Relaxed structures from a DFT study of the fcc Rh(001) / 3.5 O atoms per nm² / fcc Rh(001) junction

They can include metastable forms and reference structures, such as a clean host or a free molecule. Learned potentials proposed many of the starting structures, and made any amorphous part.

The stack (O2Rh79), relaxed in r2SCAN under constraints:
81
Lattice="7.6016 0 0 0 7.6016 0 0 0 31" pbc="T T F"
Rh 1.9 0 6.5
Rh 5.701 0 6.5
Rh 0 1.9 6.5
Rh 3.801 1.9 6.5
Rh 1.9 3.801 6.5
Rh 5.701 3.801 6.5
Rh 0 5.701 6.5
Rh 3.801 5.701 6.5
Rh 0 0 8.4
Rh 3.801 0 8.4
Rh 1.9 1.9 8.4
Rh 5.701 1.9 8.4
Rh 0 3.801 8.4
Rh 3.801 3.801 8.4
Rh 1.9 5.701 8.4
Rh 5.701 5.701 8.4
Rh 1.894 0.004 10.294
Rh 5.703 0.003 10.292
Rh 3.805 1.9 10.287
Rh 7.598 1.897 10.291
Rh 1.902 3.8 10.293
Rh 5.701 3.797 10.285
Rh 3.802 5.699 10.297
Rh 7.598 5.708 10.29
Rh 1.921 1.901 12.185
Rh 5.693 1.906 12.219
Rh 0.002 3.802 12.187
Rh 3.802 3.798 12.224
Rh 1.907 5.703 12.228
Rh 5.687 5.682 12.186
Rh 0.004 7.599 12.211
Rh 3.799 7.598 12.202
Rh 0.119 2.003 14.033
Rh 5.604 7.504 14.046
Rh 3.797 1.904 14.136
Rh 1.93 3.824 14.122
Rh 5.675 3.801 14.13
Rh 7.579 5.67 14.053
Rh 1.934 7.595 14.119
Rh 3.76 5.691 14.156
O 6.831 0.813 15.282
Rh 7.592 3.822 16.009
Rh 1.934 1.889 16.068
Rh 3.766 3.849 16.066
Rh 5.662 5.699 16.072
Rh 0.373 7.137 16.136
Rh 3.756 7.568 16.085
Rh 5.604 2.021 16.198
O 1.19 5.287 16.682
Rh 5.69 0.014 18.01
Rh 3.779 1.928 18.029
Rh 7.596 1.905 18.018
Rh 1.937 3.833 18.013
Rh 3.813 5.745 18.016
Rh 1.951 0.063 18.085
Rh 5.653 3.822 18.051
Rh 7.527 5.696 18.189
Rh 1.886 1.947 19.942
Rh 5.684 1.916 19.943
Rh 3.799 0.021 19.958
Rh 7.584 0.038 19.956
Rh 3.788 3.831 19.96
Rh 7.572 3.795 19.975
Rh 1.912 5.729 19.963
Rh 5.682 5.721 19.97
Rh 1.884 0.021 21.85
Rh 5.685 0.021 21.85
Rh 3.784 1.921 21.85
Rh 7.585 1.921 21.85
Rh 1.884 3.821 21.85
Rh 5.685 3.821 21.85
Rh 3.784 5.722 21.85
Rh 7.585 5.722 21.85
Rh 3.784 0.021 23.75
Rh 7.585 0.021 23.75
Rh 1.884 1.921 23.75
Rh 5.685 1.921 23.75
Rh 3.784 3.821 23.75
Rh 7.585 3.821 23.75
Rh 1.884 5.722 23.75
Rh 5.685 5.722 23.75

The stack (O2Rh78), relaxed in r2SCAN under constraints:
80
Lattice="7.6016 0 0 0 7.6016 0 0 0 31" pbc="T T F"
Rh 1.9 0 6.5
Rh 5.701 0 6.5
Rh 0 1.9 6.5
Rh 3.801 1.9 6.5
Rh 1.9 3.801 6.5
Rh 5.701 3.801 6.5
Rh 0 5.701 6.5
Rh 3.801 5.701 6.5
Rh 0 0 8.4
Rh 3.801 0 8.4
Rh 1.9 1.9 8.4
Rh 5.701 1.9 8.4
Rh 0 3.801 8.4
Rh 3.801 3.801 8.4
Rh 1.9 5.701 8.4
Rh 5.701 5.701 8.4
Rh 1.9 0.007 10.288
Rh 3.779 1.913 10.293
Rh 7.585 1.899 10.29
Rh 1.9 3.802 10.283
Rh 5.693 3.81 10.291
Rh 0.006 5.698 10.284
Rh 3.798 5.721 10.292
Rh 5.708 7.587 10.29
Rh 3.754 0.019 12.236
Rh 1.883 1.91 12.198
Rh 5.711 1.953 12.22
Rh 0.012 3.796 12.201
Rh 3.786 3.819 12.189
Rh 1.896 5.696 12.202
Rh 5.709 5.689 12.184
Rh 0.016 7.59 12.188
O 4.457 1.308 13.614
Rh 0.024 1.907 14.119
Rh 1.935 3.741 14.084
Rh 5.739 3.84 14.082
Rh 0.009 5.687 14.096
Rh 3.78 5.668 14.103
Rh 1.863 7.573 14.108
Rh 5.749 7.556 14.18
Rh 3.765 3.793 15.91
Rh 7.579 0.007 16.006
Rh 1.889 1.841 15.971
Rh 0.05 3.777 15.982
Rh 1.904 5.663 15.994
Rh 5.734 5.681 15.986
Rh 3.775 7.51 16.007
O 5.057 2.44 16.476
Rh 0.03 1.838 17.891
Rh 3.803 1.795 17.869
Rh 5.76 3.729 17.854
Rh 1.897 3.759 17.902
Rh 0.017 5.654 17.888
Rh 3.806 5.66 17.906
Rh 5.729 7.531 17.901
Rh 1.901 7.553 17.889
Rh 1.93 1.849 19.8
Rh 5.735 1.835 19.796
Rh 0.013 3.741 19.802
Rh 3.806 3.763 19.8
Rh 5.717 5.629 19.797
Rh 1.907 5.651 19.806
Rh 0.013 7.547 19.806
Rh 3.821 7.54 19.798
Rh 0.013 1.848 21.689
Rh 3.813 1.848 21.689
Rh 1.913 3.748 21.689
Rh 5.714 3.748 21.689
Rh 0.013 5.649 21.689
Rh 3.813 5.649 21.689
Rh 1.913 7.549 21.689
Rh 5.714 7.549 21.689
Rh 1.913 1.848 23.59
Rh 5.714 1.848 23.59
Rh 0.013 3.748 23.59
Rh 3.813 3.748 23.59
Rh 1.913 5.649 23.59
Rh 5.714 5.649 23.59
Rh 0.013 7.549 23.59
Rh 3.813 7.549 23.59

One of the parted halves (O2Rh39), relaxed in r2SCAN with the first 16 atoms held:
41
Lattice="7.6016 0 0 0 7.6016 0 0 0 31" pbc="T T F"
Rh 1.9 0 6.5
Rh 5.701 0 6.5
Rh 0 1.9 6.5
Rh 3.801 1.9 6.5
Rh 1.9 3.801 6.5
Rh 5.701 3.801 6.5
Rh 0 5.701 6.5
Rh 3.801 5.701 6.5
Rh 0 0 8.4
Rh 3.801 0 8.4
Rh 1.9 1.9 8.4
Rh 5.701 1.9 8.4
Rh 0 3.801 8.4
Rh 3.801 3.801 8.4
Rh 1.9 5.701 8.4
Rh 5.701 5.701 8.4
Rh 1.894 0.007 10.271
Rh 5.696 0.006 10.289
Rh 0.008 1.891 10.276
Rh 3.8 1.904 10.3
Rh 1.893 3.805 10.289
Rh 5.714 3.788 10.324
Rh 3.799 5.703 10.313
Rh 7.598 5.702 10.301
Rh 0.031 0 12.143
Rh 1.9 1.87 12.143
Rh 5.702 1.894 12.228
Rh 0.006 3.8 12.231
Rh 3.804 3.803 12.19
Rh 1.902 5.721 12.231
Rh 5.699 5.698 12.189
Rh 3.781 7.601 12.229
Rh 5.736 3.764 14.017
Rh 3.833 5.67 13.989
Rh 5.663 0.038 14.064
Rh 0.182 1.719 14.131
Rh 3.702 1.867 14.062
Rh 1.864 3.839 14.063
Rh 0.031 5.799 14.061
O 1.996 2.146 15.037
O 7.355 7.505 15.038

One of the parted halves (ORh32), relaxed in r2SCAN with the first 16 atoms held:
33
Lattice="7.6016 0 0 0 7.6016 0 0 0 31" pbc="T T F"
Rh 1.9 0 6.5
Rh 5.701 0 6.5
Rh 0 1.9 6.5
Rh 3.801 1.9 6.5
Rh 1.9 3.801 6.5
Rh 5.701 3.801 6.5
Rh 0 5.701 6.5
Rh 3.801 5.701 6.5
Rh 0 0 8.4
Rh 3.801 0 8.4
Rh 1.9 1.9 8.4
Rh 5.701 1.9 8.4
Rh 0 3.801 8.4
Rh 3.801 3.801 8.4
Rh 1.9 5.701 8.4
Rh 5.701 5.701 8.4
Rh 0 5.701 10.238
Rh 1.906 0.007 10.286
Rh 5.695 0.007 10.287
Rh 0 1.901 10.329
Rh 3.801 1.901 10.308
Rh 1.906 3.794 10.287
Rh 5.695 3.794 10.287
Rh 3.8 5.701 10.328
Rh 1.9 1.9 12.125
Rh 5.701 1.9 12.126
Rh 3.8 3.803 12.126
Rh 3.8 7.599 12.126
Rh 0 3.81 12.175
Rh 1.888 5.701 12.172
Rh 5.713 5.701 12.173
Rh 0 7.593 12.175
O 0 5.701 13.128

One of the parted halves (ORh47), relaxed in r2SCAN with the first 16 atoms held:
48
Lattice="7.6016 0 0 0 7.6016 0 0 0 31" pbc="T T F"
Rh 1.935 0.035 21.794
Rh 5.736 0.035 21.794
Rh 0.035 1.935 21.794
Rh 3.836 1.935 21.794
Rh 1.935 3.835 21.794
Rh 5.736 3.835 21.794
Rh 0.035 5.736 21.794
Rh 3.836 5.736 21.794
Rh 0.035 0.035 23.695
Rh 3.836 0.035 23.695
Rh 1.935 1.935 23.695
Rh 5.736 1.935 23.695
Rh 0.035 3.835 23.695
Rh 3.836 3.835 23.695
Rh 1.935 5.736 23.695
Rh 5.736 5.736 23.695
O 7.424 0.035 13.312
Rh 5.681 0.034 14.238
Rh 0.084 1.823 14.234
Rh 0.084 5.849 14.235
Rh 3.867 1.972 14.304
Rh 1.929 3.835 14.297
Rh 5.781 3.835 14.284
Rh 3.868 5.699 14.304
Rh 3.815 0.035 16.073
Rh 1.938 1.904 16.076
Rh 5.739 1.935 16.124
Rh 0.049 3.836 16.062
Rh 3.824 3.835 16.108
Rh 5.739 5.736 16.124
Rh 1.939 5.767 16.076
Rh 0.063 0.035 16.164
Rh 1.932 0.035 17.996
Rh 5.728 0.035 18.005
Rh 0.034 1.928 17.994
Rh 3.835 1.933 17.978
Rh 1.925 3.835 17.995
Rh 5.75 3.836 17.972
Rh 0.034 5.744 17.994
Rh 3.835 5.738 17.979
Rh 0.028 0.035 19.906
Rh 3.839 0.034 19.905
Rh 1.941 1.948 19.903
Rh 5.732 1.941 19.912
Rh 0.031 3.835 19.913
Rh 3.839 3.836 19.909
Rh 1.941 5.723 19.903
Rh 5.732 5.73 19.912

One of the parted halves (Rh32), relaxed in r2SCAN with the first 16 atoms held:
32
Lattice="7.6016 0 0 0 7.6016 0 0 0 31" pbc="T T F"
Rh 1.9 0 6.5
Rh 5.701 0 6.5
Rh 0 1.9 6.5
Rh 3.801 1.9 6.5
Rh 1.9 3.801 6.5
Rh 5.701 3.801 6.5
Rh 0 5.701 6.5
Rh 3.801 5.701 6.5
Rh 0 0 8.4
Rh 3.801 0 8.4
Rh 1.9 1.9 8.4
Rh 5.701 1.9 8.4
Rh 0 3.801 8.4
Rh 3.801 3.801 8.4
Rh 1.9 5.701 8.4
Rh 5.701 5.701 8.4
Rh 1.9 0 10.304
Rh 5.701 0 10.304
Rh 0 1.9 10.304
Rh 3.801 1.901 10.305
Rh 1.901 3.801 10.305
Rh 5.701 3.801 10.304
Rh 0 5.701 10.304
Rh 3.801 5.701 10.305
Rh 0 0 12.134
Rh 3.801 0 12.134
Rh 1.9 1.9 12.134
Rh 5.701 1.9 12.134
Rh 0 3.801 12.134
Rh 3.801 3.801 12.134
Rh 1.9 5.702 12.134
Rh 5.701 5.701 12.134

One of the parted halves (O2Rh47), relaxed in r2SCAN with the first 16 atoms held:
49
Lattice="7.6016 0 0 0 7.6016 0 0 0 31" pbc="T T F"
Rh 1.935 0.035 21.794
Rh 5.736 0.035 21.794
Rh 0.035 1.935 21.794
Rh 3.836 1.935 21.794
Rh 1.935 3.835 21.794
Rh 5.736 3.835 21.794
Rh 0.035 5.736 21.794
Rh 3.836 5.736 21.794
Rh 0.035 0.035 23.695
Rh 3.836 0.035 23.695
Rh 1.935 1.935 23.695
Rh 5.736 1.935 23.695
Rh 0.035 3.835 23.695
Rh 3.836 3.835 23.695
Rh 1.935 5.736 23.695
Rh 5.736 5.736 23.695
O 2.034 2.177 13.263
O 7.395 7.539 13.263
Rh 5.7 0.07 14.235
Rh 0.213 1.761 14.162
Rh 3.746 1.904 14.235
Rh 1.907 3.873 14.236
Rh 0.059 5.826 14.234
Rh 5.771 3.8 14.283
Rh 3.873 5.703 14.305
Rh 3.814 0.033 16.072
Rh 5.739 1.926 16.074
Rh 0.045 3.833 16.072
Rh 3.837 3.835 16.114
Rh 5.737 5.734 16.115
Rh 1.936 5.758 16.067
Rh 0.065 0.036 16.16
Rh 1.935 1.905 16.158
Rh 1.931 0.039 18.016
Rh 5.729 0.042 17.993
Rh 0.043 1.926 18.012
Rh 3.833 1.938 17.984
Rh 1.928 3.842 17.994
Rh 5.752 3.82 17.957
Rh 0.032 5.738 17.983
Rh 3.835 5.737 17.966
Rh 0.023 0.029 19.905
Rh 3.845 0.028 19.902
Rh 1.941 1.947 19.904
Rh 5.732 1.942 19.913
Rh 0.027 3.839 19.912
Rh 3.843 3.839 19.908
Rh 1.941 5.725 19.902
Rh 5.733 5.729 19.909

One of the parted halves (O2Rh39), relaxed in r2SCAN with the first 16 atoms held:
41
Lattice="7.6016 0 0 0 7.6016 0 0 0 31" pbc="T T F"
Rh 1.9 0 6.5
Rh 5.701 0 6.5
Rh 0 1.9 6.5
Rh 3.801 1.9 6.5
Rh 1.9 3.801 6.5
Rh 5.701 3.801 6.5
Rh 0 5.701 6.5
Rh 3.801 5.701 6.5
Rh 0 0 8.4
Rh 3.801 0 8.4
Rh 1.9 1.9 8.4
Rh 5.701 1.9 8.4
Rh 0 3.801 8.4
Rh 3.801 3.801 8.4
Rh 1.9 5.701 8.4
Rh 5.701 5.701 8.4
Rh 3.799 1.898 10.313
Rh 7.599 1.899 10.301
Rh 1.893 3.796 10.289
Rh 5.714 3.813 10.324
Rh 0.008 5.709 10.276
Rh 3.8 5.697 10.3
Rh 1.895 7.594 10.271
Rh 5.696 7.595 10.289
Rh 1.9 5.73 12.143
Rh 0.031 7.599 12.144
Rh 3.781 -0.001 12.229
Rh 1.902 1.879 12.231
Rh 5.699 1.902 12.188
Rh 0.006 3.8 12.232
Rh 3.803 3.797 12.189
Rh 5.702 5.706 12.229
Rh 3.834 1.93 13.987
Rh 5.736 3.834 14.017
Rh 0.029 1.801 14.06
Rh 1.866 3.76 14.061
Rh 3.703 5.733 14.061
Rh 0.182 5.88 14.133
Rh 5.665 7.562 14.064
O 7.355 0.094 15.039
O 1.997 5.452 15.037

One of the parted halves (Rh40), relaxed in r2SCAN with the first 16 atoms held:
40
Lattice="7.6016 0 0 0 7.6016 0 0 0 31" pbc="T T F"
Rh 1.935 0.035 21.794
Rh 5.736 0.035 21.794
Rh 0.035 1.935 21.794
Rh 3.836 1.935 21.794
Rh 1.935 3.835 21.794
Rh 5.736 3.835 21.794
Rh 0.035 5.736 21.794
Rh 3.836 5.736 21.794
Rh 0.035 0.035 23.695
Rh 3.836 0.035 23.695
Rh 1.935 1.935 23.695
Rh 5.736 1.935 23.695
Rh 0.035 3.835 23.695
Rh 3.836 3.835 23.695
Rh 1.935 5.736 23.695
Rh 5.736 5.736 23.695
Rh 0.035 0.035 16.164
Rh 3.835 0.035 16.163
Rh 1.935 1.936 16.163
Rh 5.736 1.935 16.163
Rh 0.035 3.836 16.163
Rh 3.835 3.836 16.164
Rh 1.935 5.736 16.163
Rh 5.736 5.736 16.164
Rh 1.935 0.035 17.975
Rh 5.736 0.035 17.975
Rh 0.035 1.935 17.975
Rh 3.835 1.935 17.975
Rh 1.935 3.836 17.975
Rh 5.736 3.836 17.975
Rh 0.035 5.736 17.975
Rh 3.836 5.736 17.975
Rh 0.034 0.035 19.896
Rh 3.836 0.035 19.896
Rh 1.935 1.935 19.896
Rh 5.736 1.935 19.896
Rh 0.035 3.836 19.896
Rh 3.836 3.836 19.896
Rh 1.935 5.736 19.896
Rh 5.736 5.736 19.896

One of the parted halves (ORh32), relaxed in r2SCAN with the first 16 atoms held:
33
Lattice="7.6016 0 0 0 7.6016 0 0 0 31" pbc="T T F"
Rh 1.9 0 6.5
Rh 5.701 0 6.5
Rh 0 1.9 6.5
Rh 3.801 1.9 6.5
Rh 1.9 3.801 6.5
Rh 5.701 3.801 6.5
Rh 0 5.701 6.5
Rh 3.801 5.701 6.5
Rh 0 0 8.4
Rh 3.801 0 8.4
Rh 1.9 1.9 8.4
Rh 5.701 1.9 8.4
Rh 0 3.801 8.4
Rh 3.801 3.801 8.4
Rh 1.9 5.701 8.4
Rh 5.701 5.701 8.4
Rh 5.702 3.801 10.238
Rh 1.901 0 10.309
Rh 5.701 0.001 10.328
Rh 0.007 1.894 10.287
Rh 3.796 1.894 10.287
Rh 1.901 3.801 10.327
Rh 0.007 5.708 10.287
Rh 3.795 5.708 10.287
Rh 3.804 0.001 12.126
Rh 7.6 0 12.126
Rh 1.901 1.905 12.126
Rh 1.901 5.697 12.126
Rh 5.701 1.909 12.176
Rh 3.812 3.801 12.175
Rh 7.591 3.8 12.175
Rh 5.703 5.694 12.178
O 5.703 3.802 13.126

One of the parted halves (ORh47), relaxed in r2SCAN with the first 16 atoms held:
48
Lattice="7.6016 0 0 0 7.6016 0 0 0 31" pbc="T T F"
Rh 1.935 0.035 21.794
Rh 5.736 0.035 21.794
Rh 0.035 1.935 21.794
Rh 3.836 1.935 21.794
Rh 1.935 3.835 21.794
Rh 5.736 3.835 21.794
Rh 0.035 5.736 21.794
Rh 3.836 5.736 21.794
Rh 0.035 0.035 23.695
Rh 3.836 0.035 23.695
Rh 1.935 1.935 23.695
Rh 5.736 1.935 23.695
Rh 0.035 3.835 23.695
Rh 3.836 3.835 23.695
Rh 1.935 5.736 23.695
Rh 5.736 5.736 23.695
O 1.935 2.146 13.313
Rh 0.149 1.888 14.237
Rh 3.722 1.887 14.237
Rh 1.936 3.891 14.238
Rh 5.736 0.043 14.296
Rh 5.736 3.79 14.287
Rh 3.875 5.705 14.304
Rh 7.597 5.704 14.303
Rh 0.066 0.032 16.078
Rh 3.805 0.032 16.078
Rh 5.736 1.92 16.063
Rh 0.036 3.833 16.125
Rh 3.835 3.833 16.125
Rh 5.736 5.748 16.109
Rh 1.935 5.756 16.07
Rh 1.935 1.908 16.164
Rh 1.935 0.038 17.996
Rh 5.736 0.045 17.996
Rh 0.042 1.935 17.995
Rh 3.829 1.935 17.995
Rh 1.935 3.844 18.007
Rh 5.736 3.822 17.973
Rh 0.037 5.737 17.978
Rh 3.834 5.737 17.979
Rh 0.023 0.029 19.904
Rh 3.848 0.029 19.904
Rh 1.935 1.942 19.906
Rh 5.736 1.937 19.916
Rh 0.028 3.839 19.912
Rh 3.843 3.839 19.912
Rh 1.936 5.732 19.905
Rh 5.736 5.733 19.91

One of the parted halves (O2Rh39, net moment 4.5 μB), relaxed in r2SCAN with the first 16 atoms held:
41
Lattice="7.6016 0 0 0 7.6016 0 0 0 31" pbc="T T F"
Rh 1.9 0 6.5
Rh 5.701 0 6.5
Rh 0 1.9 6.5
Rh 3.801 1.9 6.5
Rh 1.9 3.801 6.5
Rh 5.701 3.801 6.5
Rh 0 5.701 6.5
Rh 3.801 5.701 6.5
Rh 0 0 8.4
Rh 3.801 0 8.4
Rh 1.9 1.9 8.4
Rh 5.701 1.9 8.4
Rh 0 3.801 8.4
Rh 3.801 3.801 8.4
Rh 1.9 5.701 8.4
Rh 5.701 5.701 8.4
Rh 3.799 1.899 10.313
Rh 7.599 1.899 10.299
Rh 1.892 3.796 10.287
Rh 5.714 3.813 10.325
Rh 0.007 5.709 10.276
Rh 3.8 5.698 10.299
Rh 1.894 7.594 10.271
Rh 5.696 7.595 10.286
Rh 1.898 5.73 12.142
Rh 0.027 7.599 12.144
Rh 3.783 0 12.228
Rh 1.9 1.882 12.229
Rh 5.699 1.903 12.189
Rh 0.003 3.799 12.233
Rh 3.802 3.798 12.189
Rh 5.698 5.704 12.231
Rh 3.831 1.93 13.996
Rh 5.725 3.826 14.027
Rh 0.035 1.802 14.061
Rh 1.86 3.766 14.063
Rh 3.701 5.739 14.061
Rh 0.197 5.898 14.139
Rh 5.666 7.56 14.064
O 7.357 0.099 15.042
O 1.998 5.456 15.043
